Relaxed structures from a DFT study of Al(N(CH3)3) adsorbed on Al/Co-terminated CoAl(110)

They can include metastable forms and reference structures, such as a clean host or a free molecule. Learned potentials proposed many of the starting structures, and made any amorphous part.

A slab (Al33C3Co32H9N), relaxed in rev-vdW-DF2 with the first 32 atoms held:
78
Lattice="9.8332 0 0 -3.2777 9.2708 0 0 0 25" pbc="T T F"
Al 0 0 6
Co 2.458 0 6
Al 4.917 0 6
Co 7.375 0 6
Co -0.819 2.318 6
Al 1.639 2.318 6
Co 4.097 2.318 6
Al 6.555 2.318 6
Al -1.639 4.635 6
Co 0.819 4.635 6
Al 3.278 4.635 6
Co 5.736 4.635 6
Co -2.458 6.953 6
Al 0 6.953 6
Co 2.458 6.953 6
Al 4.917 6.953 6
Co 0.819 1.159 8.007
Al 3.278 1.159 8.007
Co 5.736 1.159 8.007
Al 8.194 1.159 8.007
Al 0 3.477 8.007
Co 2.458 3.477 8.007
Al 4.917 3.477 8.007
Co 7.375 3.477 8.007
Co -0.819 5.794 8.007
Al 1.639 5.794 8.007
Co 4.097 5.794 8.007
Al 6.555 5.794 8.007
Al -1.639 8.112 8.007
Co 0.819 8.112 8.007
Al 3.278 8.112 8.007
Co 5.736 8.112 8.007
Al 0 0 10.014
Al 4.917 0 10.027
Co 7.373 0.004 9.999
Al 1.648 2.311 10.018
Co 4.102 2.317 9.999
Al 6.548 2.307 10.018
Co 9.004 2.319 9.999
Al -1.639 4.636 10.026
Co 0.815 4.644 9.999
Al 3.278 4.635 10.014
Co 5.741 4.627 10.001
Co -2.449 6.951 10
Al 0.008 6.965 10.017
Co 2.454 6.954 9.999
Al 4.907 6.96 10.018
Co -0.817 9.267 9.999
Co 0.827 1.128 11.941
Co 2.49 3.48 11.941
Co 4.064 5.791 11.942
Co 5.728 8.144 11.941
Co 5.736 1.159 11.957
Al 0.068 3.429 12.042
Co 7.371 3.469 11.983
Co -0.813 5.802 11.981
Al 6.486 5.843 12.05
Co 0.818 8.111 11.957
Al 3.276 1.159 12.143
Al 3.278 8.111 12.142
Al 8.199 1.173 12.16
Al 4.928 3.485 12.158
Al 1.627 5.785 12.159
Al -1.644 8.099 12.157
Al -1.638 4.638 13.736
H -0.074 3.087 15.737
H 0.575 4.75 15.706
N -1.541 4.621 15.767
H -0.935 6.65 15.823
H 7.346 2.728 15.888
H 7.137 6.392 15.944
H 6.244 4.123 15.998
C -0.199 4.102 16.141
C 7.225 3.737 16.305
C -1.715 6.012 16.261
H -0.098 4.082 17.239
H 7.286 3.703 17.406
H -1.646 6.03 17.362

A slab (Al33C3Co32H9N), relaxed in rev-vdW-DF2 with the first 32 atoms held:
78
Lattice="9.8332 0 0 -3.2777 9.2708 0 0 0 25" pbc="T T F"
Al 0 0 6
Co 2.458 0 6
Al 4.917 0 6
Co 7.375 0 6
Co -0.819 2.318 6
Al 1.639 2.318 6
Co 4.097 2.318 6
Al 6.555 2.318 6
Al -1.639 4.635 6
Co 0.819 4.635 6
Al 3.278 4.635 6
Co 5.736 4.635 6
Co -2.458 6.953 6
Al 0 6.953 6
Co 2.458 6.953 6
Al 4.917 6.953 6
Co 0.819 1.159 8.007
Al 3.278 1.159 8.007
Co 5.736 1.159 8.007
Al 8.194 1.159 8.007
Al 0 3.477 8.007
Co 2.458 3.477 8.007
Al 4.917 3.477 8.007
Co 7.375 3.477 8.007
Co -0.819 5.794 8.007
Al 1.639 5.794 8.007
Co 4.097 5.794 8.007
Al 6.555 5.794 8.007
Al -1.639 8.112 8.007
Co 0.819 8.112 8.007
Al 3.278 8.112 8.007
Co 5.736 8.112 8.007
Al 4.925 0.011 10.017
Co 7.37 0.001 9.999
Al 9.824 0.007 10.018
Al 1.639 2.318 10.014
Co 4.099 2.313 9.999
Al 6.555 2.318 10.027
Co 9.011 2.322 9.999
Co 0.809 4.637 10.001
Al 3.287 4.629 10.018
Co 5.741 4.635 9.999
Al 8.186 4.624 10.018
Co -2.454 6.944 9.999
Al 0 6.953 10.026
Co 2.453 6.962 10
Al 4.916 6.953 10.014
Co -0.809 9.27 9.999
Co 0.812 1.19 11.941
Co 2.466 3.445 11.942
Co 4.13 5.797 11.941
Co 5.704 8.109 11.941
Co 5.735 1.157 11.957
Co 7.375 3.477 11.957
Al 1.708 5.746 12.05
Co -0.825 5.788 11.984
Co 0.825 8.121 11.981
Al -1.707 8.16 12.042
Al 8.195 1.158 12.143
Al 4.916 3.477 12.142
Al 3.272 1.144 12.159
Al 0.005 3.49 12.158
Al 6.567 5.804 12.16
Al 3.267 8.102 12.157
Al 0.001 6.955 13.736
H -1.93 8.003 15.748
H -0.527 9.105 15.71
N -0.037 7.043 15.768
H 1.728 8.214 15.815
H -1.573 5.588 15.899
H 1.995 6.453 15.932
H 0.083 4.939 15.997
C -0.921 8.177 16.146
C -0.57 5.765 16.309
C 1.348 7.281 16.254
H -0.963 8.267 17.245
H -0.613 5.814 17.41
H 1.351 7.351 17.355

A slab (Al33C3Co32H9N), relaxed in rev-vdW-DF2 with the first 32 atoms held:
78
Lattice="9.8332 0 0 -3.2777 9.2708 0 0 0 25" pbc="T T F"
Al 0 0 6
Co 2.458 0 6
Al 4.917 0 6
Co 7.375 0 6
Co -0.819 2.318 6
Al 1.639 2.318 6
Co 4.097 2.318 6
Al 6.555 2.318 6
Al -1.639 4.635 6
Co 0.819 4.635 6
Al 3.278 4.635 6
Co 5.736 4.635 6
Co -2.458 6.953 6
Al 0 6.953 6
Co 2.458 6.953 6
Al 4.917 6.953 6
Co 0.819 1.159 8.007
Al 3.278 1.159 8.007
Co 5.736 1.159 8.007
Al 8.194 1.159 8.007
Al 0 3.477 8.007
Co 2.458 3.477 8.007
Al 4.917 3.477 8.007
Co 7.375 3.477 8.007
Co -0.819 5.794 8.007
Al 1.639 5.794 8.007
Co 4.097 5.794 8.007
Al 6.555 5.794 8.007
Al -1.639 8.112 8.007
Co 0.819 8.112 8.007
Al 3.278 8.112 8.007
Co 5.736 8.112 8.007
Al 0.008 0.011 10.017
Co 2.454 0.001 9.999
Al 4.907 0.007 10.017
Co 7.385 -0.001 9.998
Co -0.817 2.313 9.999
Al 1.639 2.318 10.027
Co 4.095 2.322 9.999
Al 6.555 2.318 10.014
Al -1.63 4.629 10.019
Co 0.824 4.635 9.999
Al 3.27 4.624 10.018
Co 5.726 4.637 10.001
Co 2.463 6.944 9.999
Al 0 6.953 10.014
Al 4.917 6.953 10.026
Co 7.37 6.962 10.001
Co 5.729 1.19 11.941
Co 7.382 3.444 11.942
Co -0.786 5.798 11.942
Co 0.788 8.109 11.941
Co 0.819 1.158 11.957
Co 2.459 3.477 11.957
Co 4.092 5.788 11.984
Co 5.741 8.121 11.981
Al 3.21 8.16 12.04
Al 3.279 1.158 12.143
Al -0.001 3.477 12.142
Al 6.625 5.746 12.051
Al 8.189 1.144 12.16
Al 4.922 3.49 12.158
Al 1.651 5.804 12.161
Al -1.649 8.103 12.157
Al 4.918 6.955 13.737
H 2.774 7.545 15.703
H 3.882 8.944 15.679
N 4.837 7.052 15.767
H 6.289 8.594 15.824
H 3.675 5.284 15.886
H 5.435 5.033 16.02
H 6.945 6.944 15.984
C 3.707 7.952 16.118
C 4.603 5.689 16.311
C 6.119 7.608 16.275
H 3.623 8.037 17.215
H 4.53 5.732 17.411
H 6.08 7.694 17.375

A slab (Al33C3Co32H9N), relaxed in rev-vdW-DF2 with the first 32 atoms held:
78
Lattice="9.8332 0 0 -3.2777 9.2708 0 0 0 25" pbc="T T F"
Al 0 0 6
Co 2.458 0 6
Al 4.917 0 6
Co 7.375 0 6
Co -0.819 2.318 6
Al 1.639 2.318 6
Co 4.097 2.318 6
Al 6.555 2.318 6
Al -1.639 4.635 6
Co 0.819 4.635 6
Al 3.278 4.635 6
Co 5.736 4.635 6
Co -2.458 6.953 6
Al 0 6.953 6
Co 2.458 6.953 6
Al 4.917 6.953 6
Co 0.819 1.159 8.007
Al 3.278 1.159 8.007
Co 5.736 1.159 8.007
Al 8.194 1.159 8.007
Al 0 3.477 8.007
Co 2.458 3.477 8.007
Al 4.917 3.477 8.007
Co 7.375 3.477 8.007
Co -0.819 5.794 8.007
Al 1.639 5.794 8.007
Co 4.097 5.794 8.007
Al 6.555 5.794 8.007
Al -1.639 8.112 8.007
Co 0.819 8.112 8.007
Al 3.278 8.112 8.007
Co 5.736 8.112 8.007
Al 0 0 10.014
Al 4.917 0 10.027
Co 7.373 0.004 9.999
Al 1.648 2.311 10.018
Co 4.102 2.317 9.999
Al 6.547 2.306 10.017
Co 9.004 2.319 9.999
Al -1.639 4.636 10.026
Co 0.815 4.645 9.999
Al 3.278 4.635 10.014
Co 5.741 4.627 10.001
Co -2.449 6.951 10.001
Al 0.008 6.964 10.018
Co 2.453 6.954 9.999
Al 4.907 6.96 10.018
Co -0.817 9.267 9.999
Co 0.827 1.128 11.94
Co 2.49 3.48 11.941
Co 4.064 5.79 11.941
Co 5.729 8.144 11.942
Co 5.736 1.16 11.957
Al 0.068 3.428 12.041
Co 7.37 3.468 11.981
Co -0.813 5.801 11.983
Co 0.819 8.112 11.956
Al 3.276 1.16 12.144
Al 6.486 5.843 12.05
Al 3.279 8.111 12.142
Al 8.199 1.173 12.16
Al 4.927 3.485 12.157
Al 1.627 5.784 12.161
Al -1.644 8.099 12.158
Al 8.193 4.634 13.736
H -0.638 2.639 15.687
H 0.487 4.023 15.713
H 6.792 3.019 15.819
N -1.57 4.543 15.765
H -0.386 6.296 15.888
H 6.156 4.678 15.97
H -2.143 6.57 16.008
C -0.453 3.63 16.124
C 6.972 4.005 16.269
C -1.322 5.904 16.307
H -0.375 3.546 17.221
H 7.004 3.922 17.368
H -1.257 5.863 17.408
